Relaxed point defects in Lu2MgSe4 (Fd-3m)

Each is one defect in a periodic cell, named by the atoms that it adds and removes. Nearby atoms may have rearranged, and its site needn't be the most stable one. Unless it was free, the lattice is the bulk crystal's, which may come from another functional.

One Se vacancy (Lu16Mg8Se31, charge +2), relaxed in r2SCAN:
55
Lattice="0 11.4557 0 -11.4557 0 0 0 0 11.4557" pbc="T T T"
Se -2.945 5.796 0.039
Se -5.661 8.514 0.041
Lu -2.846 8.61 0.021
Se -8.636 0.113 0.11
Se -11.345 2.821 0.11
Mg -4.398 1.381 1.377
Mg -10.078 7.06 1.379
Se -11.341 0.115 2.817
Lu -0.369 2.834 2.832
Se -5.691 5.767 2.783
Lu -2.904 5.778 2.83
Lu -5.682 8.554 2.833
Se -2.9 8.56 2.818
Lu -8.622 11.086 2.834
Se -3.011 2.937 2.932
Se -0.089 5.578 2.91
Se -8.521 8.447 2.929
Se -5.877 11.37 2.909
Mg -1.405 10.052 4.314
Mg -6.181 5.277 5.281
Se -0.095 2.913 5.578
Se -8.545 11.366 5.581
Se -2.921 5.656 5.658
Lu -0.031 5.718 5.716
Se -5.799 8.536 5.66
Lu -5.74 11.426 5.715
Se -2.946 0.041 5.79
Se -5.693 2.782 5.764
Lu -2.907 2.829 5.773
Se -8.675 5.767 5.765
Se -11.414 8.511 5.79
Lu -8.626 8.554 5.768
Mg -10.076 1.384 7.056
Mg -4.193 7.263 7.257
Se -5.662 0.043 8.511
Se -8.524 2.933 8.453
Se -5.798 5.661 8.525
Se -11.415 5.796 8.51
Lu -2.846 0.024 8.605
Lu -5.687 2.833 8.552
Se -2.903 2.821 8.556
Lu -8.625 5.77 8.554
Lu -11.435 8.611 8.605
Se -8.637 8.554 8.552
Se -2.756 8.703 8.699
Se -0.038 11.42 8.661
Mg -1.407 4.316 10.047
Mg -7.142 10.049 10.047
Lu -8.623 2.837 11.091
Se -5.876 2.914 11.367
Se -8.544 5.584 11.368
Lu -5.739 5.72 11.422
Se -0.037 8.667 11.416
Se -2.792 11.419 11.416
Lu -0.001 0.001 11.451

One interstitial Se atom (Lu16Mg8Se33, charge -2), loosely relaxed in r2SCAN:
57
Lattice="0 11.4557 0 -11.4557 0 0 0 0 11.4557" pbc="T T T"
Se -8.699 0.081 0.004
Lu -5.743 5.707 0.028
Se -2.94 5.78 0.037
Se -5.714 8.496 0.013
Se -11.441 2.789 0.077
Lu -0.243 11.422 0.296
Mg -4.176 1.468 1.397
Mg -10.033 7.175 1.471
Se -2.022 0.559 2.308
Lu -8.26 0.119 2.746
Se -2.913 8.587 2.715
Se -8.699 2.861 2.785
Se -5.657 5.836 2.803
Lu -5.68 8.593 2.839
Lu -0.243 2.571 2.901
Se -0.018 5.58 2.912
Lu -2.774 5.888 2.874
Se -8.424 8.646 2.871
Se -5.589 11.372 2.948
Se -10.773 11.278 3.046
Se -3.086 3.296 3.062
Mg -1.408 10.224 4.098
Mg -7.167 4.316 4.243
Lu -5.68 0.027 5.727
Se -2.911 0.154 5.733
Se -0.102 2.932 5.696
Lu -2.916 2.995 5.746
Lu -11.414 5.757 5.691
Se -2.746 5.788 5.7
Se -11.391 8.575 5.745
Lu -8.597 8.669 5.652
Se -5.78 8.67 5.651
Se -8.424 11.45 5.675
Se -5.715 2.851 5.824
Se -8.621 5.836 5.77
Mg -10.034 1.394 7.145
Mg -4.324 7.172 7.148
Lu -2.778 11.443 8.431
Se -5.658 0.062 8.487
Se -2.939 2.826 8.541
Se -11.368 5.803 8.519
Se -8.621 8.549 8.486
Se -2.748 8.621 8.533
Lu -5.741 2.838 8.613
Se -8.549 2.946 8.639
Lu -8.578 5.748 8.571
Lu -11.414 8.633 8.563
Se -5.78 5.659 8.662
Se -0.019 11.411 8.74
Mg -1.42 4.303 10.017
Mg -7.168 10.077 10.005
Se -3.082 11.26 11.026
Lu -2.915 8.575 11.327
Se -5.826 2.904 11.416
Se -8.55 5.682 11.374
Se -0.1 8.627 11.39
Lu -8.668 2.869 11.452

One interstitial Se atom (Lu16Mg8Se33, charge -1, atomic moments summing to 0.7 μB), relaxed in r2SCAN:
57
Lattice="0 11.4557 0 -11.4557 0 0 0 0 11.4557" pbc="T T T"
Se -8.7 0.085 0.01
Lu -5.747 5.721 0.017
Se -2.941 5.801 0.025
Se -5.712 8.517 0.022
Se -11.427 2.796 0.069
Lu -0.162 11.433 0.203
Mg -4.198 1.479 1.383
Mg -10.026 7.176 1.459
Se -1.803 0.528 2.356
Se -2.917 8.585 2.717
Lu -8.288 0.105 2.758
Se -8.699 2.852 2.781
Se -5.667 5.838 2.8
Lu -5.689 8.594 2.839
Lu -0.157 2.666 2.888
Se -0.03 5.601 2.911
Lu -2.798 5.866 2.85
Se -8.444 8.671 2.876
Se -5.603 11.399 2.922
Se -3.059 3.23 2.984
Se -10.859 11.209 3.096
Mg -7.17 4.32 4.249
Mg -1.446 10.07 4.254
Se -5.771 8.675 5.647
Se -8.447 11.444 5.648
Lu -5.691 0.026 5.728
Se -2.918 0.148 5.739
Se -0.107 2.915 5.678
Lu -2.922 2.982 5.73
Lu -11.426 5.732 5.702
Se -2.766 5.767 5.667
Lu -8.582 8.653 5.667
Se -5.712 2.842 5.804
Se -8.634 5.83 5.766
Se -11.386 8.541 5.779
Mg -10.027 1.406 7.145
Mg -4.321 7.17 7.149
Lu -2.801 0.013 8.457
Se -5.667 0.067 8.486
Se -2.941 2.838 8.521
Se -11.38 5.801 8.521
Se -8.634 8.554 8.491
Lu -5.745 2.85 8.599
Se -8.55 2.949 8.633
Lu -8.584 5.752 8.568
Lu -11.427 8.621 8.589
Se -2.767 8.653 8.55
Se -5.787 5.666 8.656
Se -0.031 11.411 8.72
Mg -1.428 4.309 10.012
Mg -7.171 10.072 10.001
Se -3.053 11.336 11.094
Lu -2.921 8.592 11.337
Lu -8.651 2.884 11.438
Se -5.827 2.92 11.4
Se -8.551 5.688 11.371
Se -0.106 8.642 11.406

One interstitial Lu atom (Lu17Mg8Se32, charge +3), relaxed in r2SCAN:
57
Lattice="0 11.4557 0 -11.4557 0 0 0 0 11.4557" pbc="T T T"
Se -2.848 0.031 0.009
Lu -8.584 2.849 0.016
Lu -2.843 2.846 0.021
Se -5.663 2.852 0.011
Se -0.036 2.854 0.008
Se -2.858 5.664 0.021
Lu -5.769 5.76 0.017
Lu -2.845 8.575 0.02
Lu -11.391 11.399 0.015
Se -8.64 0.072 0.105
Se -5.626 8.516 0.112
Mg -10.011 7.148 1.417
Mg -4.579 1.11 1.739
Se -0.016 0.072 2.79
Se -8.644 2.758 2.793
Se -2.851 2.852 2.831
Se -0.076 5.622 2.85
Se -5.626 5.686 2.794
Se -2.945 8.515 2.796
Lu -11.395 2.845 2.919
Lu -2.85 5.764 2.935
Lu -5.774 8.461 2.944
Se -8.564 8.596 2.939
Lu -8.701 11.385 2.935
Se -5.952 11.208 3.115
Mg -7.151 4.249 4.315
Mg -1.444 10.003 4.314
Lu -11.382 5.766 5.624
Lu -2.851 2.841 5.743
Se -0.074 2.938 5.673
Se -2.757 5.621 5.686
Lu -8.579 8.573 5.742
Se -5.779 8.591 5.729
Se -8.563 11.376 5.725
Se -2.944 0.064 5.803
Se -5.63 2.751 5.803
Se -8.595 5.773 5.76
Se -11.38 8.556 5.762
Lu -5.773 11.377 5.861
Mg -10.011 1.446 7.168
Mg -4.257 7.148 7.169
Se -11.198 5.944 8.375
Lu -8.452 5.767 8.55
Se -8.595 8.557 8.545
Se -5.626 0.068 8.636
Lu -5.768 2.845 8.557
Lu -11.382 8.694 8.553
Lu -2.85 11.384 8.554
Se -0.075 0.012 8.694
Se -2.859 2.84 8.656
Se -8.519 2.938 8.693
Se -5.681 5.621 8.697
Se -2.758 8.632 8.695
Mg -1.165 4.599 9.712
Mg -7.151 10.002 10.07
Se -8.518 5.628 11.379
Se -0.07 8.646 11.381

One interstitial Lu atom (Lu17Mg8Se32, charge +2, atomic moments summing to 0.5 μB), relaxed in r2SCAN:
57
Lattice="0 11.4557 0 -11.4557 0 0 0 0 11.4557" pbc="T T T"
Lu -8.585 2.845 0.017
Lu -2.849 2.847 0.016
Se -0.002 2.833 0.029
Lu -5.747 5.742 0.02
Se -2.872 5.699 0.034
Lu -2.849 8.577 0.019
Lu -11.414 11.413 0.015
Se -8.646 0.06 0.099
Se -5.637 8.512 0.1
Mg -10.004 7.153 1.415
Mg -4.544 1.153 1.703
Se -0.011 0.063 2.801
Se -8.646 2.763 2.803
Se -5.634 5.692 2.805
Se -2.938 8.512 2.805
Lu -11.414 2.848 2.905
Se -2.834 2.867 2.864
Se -0.064 5.634 2.858
Lu -2.847 5.745 2.909
Lu -5.759 8.47 2.923
Se -8.554 8.602 2.943
Lu -8.692 11.397 2.921
Se -5.926 11.233 3.087
Mg -7.155 4.248 4.318
Mg -1.449 10 4.319
Lu -11.399 5.757 5.635
Lu -2.851 2.843 5.739
Se -0.064 2.935 5.676
Se -2.766 5.631 5.68
Lu -8.579 8.572 5.745
Se -5.778 8.602 5.717
Se -8.554 11.374 5.717
Se -2.938 0.058 5.806
Se -5.637 2.761 5.806
Se -8.605 5.773 5.767
Se -11.379 8.55 5.768
Lu -5.759 11.396 5.851
Mg -10.004 1.447 7.165
Mg -4.254 7.151 7.167
Se -11.231 5.918 8.4
Se -8.605 8.55 8.545
Se -5.633 0.058 8.627
Lu -5.748 2.842 8.577
Se -2.872 2.828 8.618
Lu -8.467 5.756 8.562
Lu -11.398 8.682 8.561
Lu -2.846 11.408 8.574
Se -0.062 0.003 8.684
Se -8.516 2.933 8.684
Se -5.691 5.63 8.688
Se -2.765 8.639 8.685
Mg -1.18 4.549 9.766
Mg -7.155 10 10.07
Se -8.516 5.634 11.385
Se -0.063 8.643 11.383
Se -5.703 2.866 11.453
Se -2.834 11.452 11.451

Se in place of one Lu atom (Lu15Mg8Se33, charge -1), relaxed in r2SCAN:
56
Lattice="0 11.4557 0 -11.4557 0 0 0 0 11.4557" pbc="T T T"
Se -8.771 0.089 0.042
Lu -8.668 2.931 0.003
Se -5.649 8.557 0.039
Se -3.013 5.739 0.097
Se -11.299 3.404 0.154
Mg -4.227 1.43 1.398
Mg -10.017 7.035 1.428
Se -11.411 0.11 2.668
Lu -8.62 0.023 2.84
Se -8.634 2.817 2.815
Lu -11.45 2.938 2.792
Se -5.69 5.809 2.814
Se -2.948 8.537 2.802
Lu -5.75 8.611 2.827
Se -2.807 2.932 2.943
Lu -2.885 5.734 2.884
Se -8.559 8.671 2.899
Se -5.8 11.419 2.9
Se -0.099 5.731 3.013
Mg -1.396 10.028 4.223
Mg -7.138 4.283 4.308
Se -0.041 2.897 5.643
Se -5.807 8.661 5.644
Lu -2.833 2.849 5.741
Se -2.814 5.651 5.689
Lu 0.001 5.728 5.725
Lu -8.621 8.603 5.706
Se -8.544 11.412 5.658
Lu -5.718 11.453 5.723
Se -2.895 0.042 5.795
Se -5.646 2.79 5.806
Se -8.638 5.802 5.76
Se -11.413 8.559 5.807
Mg -4.311 7.17 7.14
Mg -10.049 1.428 7.219
Se -11.354 5.726 8.438
Se -5.652 0.037 8.547
Se -2.892 2.788 8.549
Se -8.645 8.521 8.505
Lu -5.701 2.845 8.623
Se -8.504 2.917 8.649
Se -5.764 5.647 8.634
Lu -8.567 5.72 8.564
Se -2.818 8.64 8.631
Lu -2.828 11.437 8.619
Lu -0.003 8.519 8.658
Se -0.028 11.349 8.78
Mg -1.44 4.42 10.02
Mg -7.219 10.018 10.041
Se -0.156 8.059 11.297
Se -11.425 0 11.447
Se -5.808 2.896 11.411
Se -8.438 5.722 11.351
Lu -2.789 8.538 11.445
Se -2.666 11.373 11.408
Lu -5.724 5.726 11.451

Se in place of one Lu atom (Lu15Mg8Se33, charge -3), loosely relaxed in r2SCAN:
56
Lattice="0 11.4557 0 -11.4557 0 0 0 0 11.4557" pbc="T T T"
Lu -2.808 8.688 0.007
Se -8.603 0.038 0.05
Se -11.409 2.888 0.069
Se -2.925 5.817 0.074
Se -5.681 8.473 0.061
Mg -9.952 7.071 1.431
Mg -4.499 1.66 1.649
Lu -11.433 2.794 2.782
Se -8.612 2.798 2.777
Se -5.625 5.78 2.811
Lu -5.698 8.602 2.844
Se -2.895 8.573 2.842
Lu -8.651 11.421 2.767
Se -0.026 5.649 2.944
Lu -2.8 5.779 2.856
Se -8.488 8.603 2.934
Se -11.334 0.101 3.019
Se -2.791 2.969 2.978
Se -5.805 11.384 2.984
Mg -7.141 4.278 4.288
Mg -1.359 10.094 4.398
Se -0.023 2.98 5.633
Se -8.429 11.381 5.619
Lu -11.421 5.74 5.718
Se -2.777 5.677 5.673
Lu -8.561 8.612 5.732
Se -5.745 8.625 5.653
Lu -5.667 11.438 5.747
Se -5.616 2.81 5.789
Lu -2.792 2.853 5.787
Se -8.602 5.788 5.78
Se -11.338 8.488 5.778
Se -2.903 0.08 5.871
Mg -9.957 1.434 7.009
Mg -4.249 7.175 7.18
Se -11.402 11.363 8.276
Se -5.626 0.053 8.482
Se -11.349 5.803 8.479
Se -8.554 8.516 8.514
Lu -5.69 2.823 8.615
Se -8.493 2.925 8.582
Se -2.878 2.852 8.576
Se -5.747 5.648 8.633
Lu -8.568 5.728 8.603
Lu -11.385 8.684 8.643
Se -2.775 8.66 8.64
Lu -2.625 0.022 8.788
Mg -1.341 4.378 10.078
Mg -7.121 10.091 10.057
Se -3.683 0.091 11.317
Se -11.397 8.33 11.318
Lu -8.709 2.749 11.388
Se -5.866 2.97 11.392
Se -8.481 5.602 11.377
Lu -5.706 5.725 11.442
Se -1.363 10.876 11.384

Se in place of one Lu atom (Lu15Mg8Se33, charge -5), loosely relaxed in r2SCAN:
56
Lattice="0 11.4557 0 -11.4557 0 0 0 0 11.4557" pbc="T T T"
Lu -8.75 2.701 0.01
Lu -5.71 5.747 0.038
Lu -2.735 8.715 0.036
Se -7.629 0.103 0.097
Se -11.352 3.814 0.093
Se -2.934 5.883 0.065
Se -5.569 8.521 0.069
Mg -5.188 0.621 0.62
Mg -10.842 6.257 0.612
Se -10.632 0.818 0.818
Lu -8.758 0.002 2.691
Lu -11.452 2.692 2.689
Se -5.633 5.82 2.847
Se -2.958 8.498 2.83
Se -8.594 2.861 2.866
Se -2.794 2.93 2.923
Lu -2.81 5.649 2.866
Lu -5.806 8.642 2.871
Se -8.525 8.66 2.92
Se -0.057 5.702 3.042
Se -5.75 11.396 3.043
Se -11.35 0.102 3.819
Mg -7.144 4.309 4.306
Mg -1.573 9.878 4.422
Lu -2.817 2.878 5.646
Lu -8.573 8.635 5.642
Lu -5.706 0.041 5.741
Se -0.062 3.049 5.696
Lu -11.414 5.749 5.74
Se -2.79 5.701 5.694
Se -5.749 8.664 5.698
Se -8.408 11.392 5.699
Se -5.637 2.849 5.818
Se -8.606 5.815 5.816
Se -2.931 0.075 5.875
Se -11.375 8.522 5.875
Mg -10.836 0.622 6.259
Mg -4.271 7.179 7.177
Se -5.568 0.069 8.515
Se -2.96 2.837 8.493
Se -11.382 5.884 8.514
Se -8.616 8.493 8.491
Lu -5.806 2.873 8.639
Lu -8.579 5.644 8.637
Se -0.015 11.437 8.599
Lu -2.734 0.041 8.705
Se -8.527 2.923 8.666
Se -5.752 5.7 8.661
Lu -11.411 8.718 8.706
Se -2.791 8.663 8.656
Mg -1.574 4.427 9.873
Mg -7.027 9.879 9.876
Se -5.749 3.049 11.396
Se -8.409 5.703 11.395
Se -0.016 8.596 11.427
Se -2.854 11.433 11.426

Se in place of one Lu atom (Lu15Mg8Se33, charge -2, atomic moments summing to 0.6 μB), loosely relaxed in r2SCAN:
56
Lattice="0 11.4557 0 -11.4557 0 0 0 0 11.4557" pbc="T T T"
Se -8.641 0.032 0.041
Lu -5.705 5.737 0.002
Se -11.405 2.89 0.076
Se -2.926 5.826 0.071
Se -5.641 8.502 0.056
Mg -9.927 7.06 1.479
Mg -4.492 1.675 1.671
Lu -11.432 2.79 2.79
Se -8.616 2.793 2.799
Se -5.624 5.797 2.818
Lu -5.688 8.616 2.844
Se -2.878 8.59 2.8
Lu -8.675 11.422 2.763
Se -11.379 0.079 2.941
Lu -2.8 5.787 2.862
Se -8.483 8.614 2.937
Se -2.786 2.984 2.984
Se -0.028 5.648 2.956
Se -5.817 11.395 2.972
Mg -7.143 4.29 4.293
Mg -1.365 10.082 4.368
Se -0.033 2.961 5.648
Se -8.472 11.384 5.628
Lu -11.422 5.73 5.726
Se -2.775 5.686 5.676
Lu -8.559 8.606 5.737
Se -5.748 8.644 5.656
Lu -5.702 11.453 5.748
Se -2.924 0.082 5.833
Se -5.627 2.813 5.797
Lu -2.808 2.874 5.788
Se -8.609 5.79 5.794
Se -11.347 8.498 5.786
Mg -9.938 1.472 7.052
Mg -4.279 7.156 7.164
Se -11.452 11.353 8.305
Se -5.626 0.05 8.513
Se -11.356 5.787 8.496
Se -8.585 8.524 8.528
Lu -5.688 2.838 8.616
Se -2.881 2.815 8.582
Se -8.491 2.927 8.618
Lu -8.566 5.73 8.612
Se -5.755 5.651 8.65
Lu -11.405 8.627 8.625
Se -2.786 8.634 8.625
Lu -2.726 11.437 8.68
Mg -1.359 4.354 10.086
Mg -7.14 10.078 10.076
Se -1.168 10.955 11.171
Se -11.428 8.311 11.343
Se -3.474 0.06 11.398
Lu -8.697 2.754 11.426
Se -5.841 2.961 11.396
Se -8.479 5.616 11.388
Lu -2.77 8.67 11.427

Se in place of one Lu atom (Lu15Mg8Se33, charge -4, atomic moments summing to 0.6 μB), relaxed in r2SCAN:
56
Lattice="0 11.4557 0 -11.4557 0 0 0 0 11.4557" pbc="T T T"
Lu -5.706 5.75 0.037
Lu -2.724 8.727 0.042
Se -7.755 0.072 0.129
Se -11.382 3.694 0.129
Se -2.919 5.882 0.077
Se -5.571 8.538 0.079
Mg -5.21 0.607 0.631
Se -10.53 0.882 0.566
Mg -10.856 6.232 0.623
Lu -8.704 0.009 2.773
Lu -11.438 2.751 2.771
Se -5.641 5.813 2.841
Se -2.963 8.493 2.833
Se -8.591 2.859 2.852
Se -2.77 2.922 2.922
Lu -2.82 5.645 2.882
Lu -5.812 8.634 2.885
Se -8.534 8.678 2.919
Se -0.049 5.697 3.052
Se -5.756 11.405 3.052
Se -11.349 0.108 3.714
Mg -7.146 4.308 4.314
Mg -1.572 9.883 4.408
Lu -2.823 2.882 5.646
Lu -8.57 8.631 5.642
Se -0.054 3.045 5.702
Se -2.789 5.702 5.704
Se -5.75 8.663 5.707
Se -8.412 11.401 5.705
Lu -5.701 0.028 5.764
Se -5.639 2.836 5.813
Lu -11.424 5.755 5.764
Se -8.617 5.816 5.813
Se -2.925 0.077 5.872
Se -11.376 8.531 5.871
Mg -10.856 0.6 6.203
Mg -4.266 7.185 7.188
Se -5.582 0.073 8.55
Se -2.964 2.829 8.488
Se -11.38 5.87 8.548
Se -8.626 8.488 8.486
Lu -5.808 2.882 8.623
Lu -8.572 5.643 8.624
Se -0.015 11.437 8.562
Lu -2.73 0.036 8.713
Se -8.531 2.92 8.658
Se -5.75 5.705 8.672
Lu -11.42 8.721 8.714
Se -2.789 8.667 8.669
Mg -1.591 4.409 9.877
Mg -7.045 9.86 9.874
Lu -8.666 2.79 11.431
Se -5.742 3.033 11.4
Se -8.423 5.714 11.4
Se -0.003 8.592 11.444
Se -2.855 11.45 11.444

Se in place of one Mg atom (Lu16Mg7Se33, charge -2), loosely relaxed in r2SCAN:
56
Lattice="0 11.4557 0 -11.4557 0 0 0 0 11.4557" pbc="T T T"
Se -8.533 5.579 0.006
Lu -2.87 8.57 0.045
Se -0.062 8.663 0
Lu -0.031 0.033 0.059
Se -11.35 2.825 0.133
Lu -5.709 5.67 0.085
Se -2.909 5.774 0.065
Se -5.666 8.494 0.094
Mg -4.302 1.472 1.507
Mg -10.034 7.066 1.483
Se -8.355 2.405 2.439
Se -5.636 5.748 2.799
Se -2.906 8.516 2.835
Lu -8.586 11.222 2.806
Se -11.36 0.094 2.856
Se -2.659 2.886 2.918
Lu -2.935 5.662 2.887
Lu -5.694 8.458 2.923
Se -5.749 11.273 2.9
Lu -11.062 2.995 3.042
Se -0.175 5.756 2.965
Se -8.519 8.492 2.993
Se -8.666 4.094 4.126
Mg -1.423 10.04 4.296
Se -8.539 11.424 5.614
Lu -5.713 0.051 5.697
Lu -2.936 2.86 5.694
Se -2.819 5.675 5.708
Se -5.805 8.673 5.725
Se -2.915 0.04 5.808
Se -5.637 2.765 5.777
Se -0.183 2.929 5.795
Lu -11.448 5.741 5.777
Se -11.429 8.576 5.848
Lu -8.614 8.651 5.81
Se -8.724 5.967 6.004
Mg -10.028 1.457 7.095
Mg -4.328 7.144 7.176
Se -5.668 0.063 8.523
Se -2.912 2.812 8.544
Lu -5.697 2.893 8.489
Se -8.523 2.965 8.526
Lu -2.872 0.024 8.608
Se -11.432 5.818 8.613
Se -8.677 8.579 8.61
Lu -0.027 8.615 8.644
Se -5.805 5.694 8.705
Lu -8.618 5.78 8.687
Se -2.821 8.667 8.69
Se -0.064 11.425 8.69
Mg -7.079 10.002 10.033
Mg -1.418 4.256 10.076
Lu -8.576 2.774 11.255
Se -5.748 2.872 11.306
Se -8.679 11.418 11.447
Se -2.819 11.387 11.424

Se in place of one Mg atom (Lu16Mg7Se33, charge -1, atomic moments summing to 0.7 μB), relaxed in r2SCAN:
56
Lattice="0 11.4557 0 -11.4557 0 0 0 0 11.4557" pbc="T T T"
Lu -0.03 0.029 0.045
Se -8.537 5.59 0.015
Lu -2.887 8.578 0.033
Se -8.67 11.451 0.012
Se -11.361 2.827 0.087
Lu -5.705 5.675 0.091
Se -2.909 5.781 0.07
Se -5.678 8.494 0.097
Mg -10.055 7.117 1.441
Mg -4.303 1.454 1.489
Se -8.398 2.474 2.514
Se -11.355 0.091 2.838
Se -5.658 5.729 2.82
Se -2.906 8.514 2.826
Lu -8.569 11.226 2.809
Se -2.671 2.892 2.913
Lu -11.221 2.968 2.934
Lu -2.941 5.684 2.884
Se -0.142 5.742 2.946
Lu -5.693 8.456 2.921
Se -5.753 11.283 2.901
Se -8.524 8.504 2.984
Mg -1.421 10.037 4.283
Se -8.79 3.853 4.432
Se -8.521 11.434 5.616
Lu -5.691 0.049 5.701
Lu -2.93 2.856 5.706
Se -2.801 5.673 5.699
Se -5.795 8.672 5.722
Se -2.889 0.045 5.802
Se -5.62 2.774 5.778
Se -0.122 2.932 5.754
Lu -0.005 5.777 5.762
Se -11.406 8.582 5.832
Lu -8.594 8.676 5.798
Se -8.675 5.957 5.976
Mg -10.021 1.424 7.131
Mg -4.321 7.141 7.178
Se -5.661 0.066 8.525
Se -2.886 2.809 8.537
Lu -5.676 2.891 8.497
Se -8.51 2.964 8.538
Lu -2.868 0.016 8.604
Se -11.409 5.821 8.584
Se -8.67 8.575 8.594
Lu -0.025 8.615 8.632
Se -5.796 5.69 8.712
Lu -8.599 5.784 8.701
Se -2.817 8.663 8.681
Se -0.058 11.418 8.687
Mg -7.081 10.012 10.034
Mg -1.426 4.29 10.05
Lu -8.579 2.794 11.258
Se -5.769 2.873 11.331
Se -0.073 8.672 11.437
Se -2.815 11.391 11.416

Lu in place of one Se atom (Lu17Mg8Se31, charge +1), loosely relaxed in r2SCAN:
56
Lattice="0 11.4557 0 -11.4557 0 0 0 0 11.4557" pbc="T T T"
Se -8.685 0.068 0.015
Se -11.388 2.77 0.014
Lu -2.881 8.575 0.01
Lu -0.051 11.406 0.045
Mg -4.33 1.436 1.416
Mg -10.021 7.126 1.415
Se -5.689 5.771 2.73
Se -11.435 0.023 2.811
Lu -8.646 0.053 2.803
Lu -11.398 2.812 2.8
Lu -2.871 5.687 2.768
Se -2.966 8.492 2.784
Lu -5.769 8.587 2.768
Se -2.76 2.883 2.877
Se -0.045 5.617 2.893
Se -8.571 8.691 2.878
Se -5.84 11.412 2.892
Mg -1.482 9.975 4.252
Lu -8.532 2.93 5.338
Mg -5.931 5.523 5.283
Se -8.557 0.023 5.645
Se -11.437 2.895 5.644
Se -5.728 2.851 5.65
Se -2.958 5.626 5.615
Se -8.6 5.738 5.648
Se -5.835 8.493 5.615
Lu -2.839 2.794 5.659
Lu -0.067 5.726 5.673
Lu -8.666 8.623 5.657
Lu -5.73 11.388 5.671
Se -2.952 0.01 5.765
Se -11.447 8.504 5.764
Mg -4.203 7.253 7.241
Mg -10.242 1.212 7.277
Se -8.557 2.896 8.398
Se -5.742 0.024 8.463
Lu -5.703 2.818 8.525
Se -2.931 2.785 8.462
Se -5.825 5.636 8.456
Se -11.434 5.716 8.464
Lu -8.642 5.749 8.528
Se -8.67 8.521 8.46
Lu -0.01 8.506 8.588
Lu -2.95 11.447 8.589
Se -2.792 8.665 8.681
Se -0.171 11.286 8.716
Mg -1.455 4.255 10.005
Mg -7.203 10.001 10.004
Lu -8.627 2.831 11.279
Se -5.845 2.891 11.32
Se -8.564 5.612 11.321
Lu -5.761 5.694 11.38
Se -2.967 5.759 11.438
Se -5.698 8.49 11.438
Se -0.075 8.603 11.39
Se -2.855 11.38 11.391

Lu in place of one Se atom (Lu17Mg8Se31, charge +3), loosely relaxed in r2SCAN:
56
Lattice="0 11.4557 0 -11.4557 0 0 0 0 11.4557" pbc="T T T"
Lu -2.871 8.587 0
Mg -4.345 1.421 1.4
Mg -10.039 7.11 1.399
Lu -0.009 2.787 2.704
Se -5.709 5.75 2.745
Lu -2.891 5.7 2.734
Lu -5.758 8.567 2.734
Lu -8.672 11.437 2.704
Se -11.441 0.02 2.763
Se -2.964 8.493 2.783
Se -2.789 2.892 2.874
Se -0.063 5.589 2.882
Se -8.563 8.658 2.877
Se -5.868 11.396 2.88
Mg -1.471 9.984 4.226
Lu -8.518 2.933 4.925
Mg -5.906 5.557 5.332
Se -8.556 0.11 5.589
Se -5.753 2.833 5.637
Lu -2.839 2.789 5.635
Se -11.351 2.902 5.588
Se -2.965 5.628 5.604
Se -8.622 5.704 5.639
Lu -0.095 5.765 5.65
Se -5.827 8.485 5.604
Lu -8.665 8.61 5.637
Lu -5.693 11.362 5.648
Se -2.941 0.035 5.752
Se -11.421 8.516 5.754
Mg -10.169 1.286 7.334
Mg -4.18 7.272 7.281
Se -5.725 0.036 8.424
Se -2.933 2.802 8.416
Se -5.823 5.636 8.428
Se -11.425 5.733 8.425
Se -8.652 8.522 8.419
Lu -5.708 2.817 8.547
Se -8.54 2.914 8.472
Lu -2.931 0.006 8.597
Lu -8.645 5.745 8.554
Lu -11.448 8.528 8.599
Se -2.763 8.692 8.675
Se -0.161 11.298 8.664
Mg -1.459 4.276 9.969
Mg -7.178 9.999 9.971
Lu -8.627 2.827 11.326
Se -5.846 2.907 11.322
Se -8.548 5.609 11.328
Se -8.691 0.064 11.416
Se -11.392 2.77 11.418
Lu -5.745 5.71 11.394
Se -2.96 5.771 11.42
Se -5.686 8.494 11.42
Se -0.067 8.606 11.381
Se -2.855 11.391 11.379
Lu -0.06 11.404 11.438

Lu in place of one Se atom (Lu17Mg8Se31, charge +5), loosely relaxed in r2SCAN:
56
Lattice="0 11.4557 0 -11.4557 0 0 0 0 11.4557" pbc="T T T"
Se -11.322 2.82 0.13
Se -8.513 5.47 0.148
Se -2.876 5.766 0.069
Se -5.706 8.412 0.055
Se -8.677 11.454 0.076
Mg -10.412 7.037 1.05
Mg -4.422 1.336 1.363
Lu -0.4 2.665 2.833
Lu -2.83 5.707 2.828
Se -2.87 8.459 2.796
Lu -5.604 8.567 2.827
Lu -8.661 11.02 2.788
Se -11.372 11.454 2.771
Se -3.026 2.918 2.911
Se -11.304 5.468 2.939
Se -5.692 5.66 2.866
Se -8.586 8.309 2.864
Se -5.923 11.307 2.881
Lu -8.411 5.646 3.043
Mg -1.423 9.99 4.325
Se -8.571 11.302 5.527
Se -0.103 2.874 5.558
Mg -5.862 5.275 5.629
Se -5.824 8.45 5.625
Se -5.722 2.717 5.732
Lu -2.928 2.745 5.749
Se -2.956 5.62 5.653
Se -11.392 8.407 5.734
Lu -5.752 11.371 5.702
Lu -0.116 5.641 5.834
Se -8.593 5.66 5.76
Lu -8.62 8.563 5.84
Se -2.972 11.436 5.754
Mg -10.082 1.341 7.026
Mg -4.18 7.32 7.266
Se -8.539 2.919 8.434
Lu -5.701 2.738 8.528
Se -2.935 2.793 8.517
Se -5.799 5.621 8.488
Lu -0.007 8.628 8.529
Se -5.692 11.433 8.482
Lu -2.873 0.004 8.572
Lu -8.629 5.707 8.63
Se -11.384 5.769 8.577
Se -8.65 8.46 8.573
Se -0.062 11.411 8.608
Se -2.757 8.691 8.688
Mg -1.433 4.209 10.02
Mg -7.126 9.987 10.028
Lu -8.621 2.666 11.059
Lu -5.62 5.646 11.34
Se -0.135 8.745 11.304
Lu -0.06 0.036 11.383
Se -5.893 2.877 11.352
Lu -2.909 8.62 11.438
Se -2.837 11.408 11.387
